Relaxed structures: Pm-3m TlCl(110) on I-42d CuGaS2(110)

2 cells of TlCl(110) on 1 of CuGaS2(110), with [1-1-1] along [1-11]; the film is strained by −1.2% and −2.6% in the plane and +1.9% along its normal. The learned potential PET-MAD placed the film on the substrate, for up to three pairs of terminations. DFT then relaxed up to 6 Å on each side of the interface, with the rest of the substrate held and the rest of the film rigid, and the same atoms of each slab alone.

The interface (14 Cl, 12 Cu, 12 Ga, 24 S and 14 Tl atoms), relaxed in r2SCAN+rVV10:
76
Lattice="6.4373 0 0 -2.0646 6.0972 0 0 0 53.76" pbc="T T F"
S 3.248 2.337 6.688
S -1.048 5.406 7.013
Ga 2.928 0.373 7.533
Cu 5.068 3.237 7.542
Cu 2.353 2.87 8.71
S 0.088 2.283 8.92
S 2.195 5.25 8.888
Ga 4.312 6.092 8.885
Cu 1.143 6.093 10.749
S 3.263 2.287 10.754
Ga -1.013 3.061 10.764
S -1.018 5.346 10.771
Cu 0 0 12.64
S 0.029 2.285 12.642
Ga 2.186 3.049 12.64
S 2.218 5.337 12.639
Ga 3.219 0 14.516
S 3.25 2.288 14.518
Cu -1.032 3.049 14.516
S -1.003 5.334 14.514
Ga 0 0 16.392
S 0.031 2.288 16.39
Cu 2.186 3.049 16.392
S 2.216 5.334 16.393
Cu 3.219 0 18.267
S 3.248 2.285 18.266
Ga -1.032 3.049 18.267
S -1.001 5.337 18.269
Cu 0 0 20.143
S 0.029 2.285 20.145
Ga 2.186 3.049 20.143
S 2.218 5.337 20.142
Ga 3.219 0 22.019
S 3.25 2.288 22.021
Cu -1.032 3.049 22.019
S -1.003 5.334 22.017
Ga 0.002 0.005 23.888
S 0.027 2.293 23.892
Cu 2.188 3.044 23.906
S 2.22 5.333 23.896
S 3.246 2.266 25.782
Ga 5.389 3.057 25.768
S -0.965 5.34 25.752
Cu 1.213 6.074 25.813
Cu 6.123 0.108 27.231
S 0.008 2.288 27.638
Ga 2.129 3.151 27.551
S 2.111 5.354 27.761
Cl 2.899 2.41 29.639
Tl -0.523 2.67 30.611
Tl 1.694 5.586 30.603
Cl -1.568 5.668 30.645
Tl 1.581 1.015 33.313
Cl 4.792 1.137 33.367
Cl 0.549 4.103 33.438
Tl 3.769 4.181 33.379
Tl -0.539 2.618 36.071
Cl 2.68 2.618 36.071
Cl -1.571 5.667 36.071
Tl 1.648 5.667 36.071
Tl 1.587 1.094 38.806
Cl 4.805 1.094 38.806
Cl 0.554 4.143 38.806
Tl 3.773 4.143 38.806
Tl -0.539 2.618 41.54
Cl 2.68 2.618 41.54
Cl -1.571 5.667 41.54
Tl 1.648 5.667 41.54
Tl 1.591 1.099 44.305
Tl 3.777 4.148 44.305
Cl 4.806 1.096 44.357
Cl 0.555 4.145 44.357
Tl -0.541 2.615 47.018
Cl 2.672 2.617 46.965
Cl -1.579 5.665 46.965
Tl 1.645 5.663 47.018

The strained slab of Pm-3m TlCl(110) alone (14 Cl and 14 Tl atoms), relaxed in r2SCAN+rVV10:
28
Lattice="6.4373 0 0 -2.0646 6.0972 0 0 0 30.24" pbc="T T F"
Tl -0.579 2.578 6.986
Cl 2.704 2.574 7.009
Cl -1.546 5.629 7.012
Tl 1.636 5.607 6.999
Tl 1.625 1.126 9.643
Cl 4.835 1.103 9.588
Cl 0.584 4.149 9.588
Tl 3.815 4.174 9.662
Tl -0.516 2.618 12.398
Cl 2.703 2.618 12.398
Cl -1.548 5.666 12.398
Tl 1.671 5.666 12.398
Tl 1.61 1.094 15.132
Cl 4.828 1.094 15.132
Cl 0.577 4.142 15.132
Tl 3.796 4.142 15.132
Tl -0.516 2.618 17.866
Cl 2.703 2.618 17.866
Cl -1.548 5.666 17.866
Tl 1.671 5.666 17.866
Tl 1.614 1.099 20.631
Tl 3.8 4.147 20.631
Cl 4.829 1.096 20.683
Cl 0.578 4.144 20.683
Tl -0.518 2.614 23.344
Cl 2.695 2.616 23.292
Cl -1.556 5.665 23.292
Tl 1.668 5.663 23.344
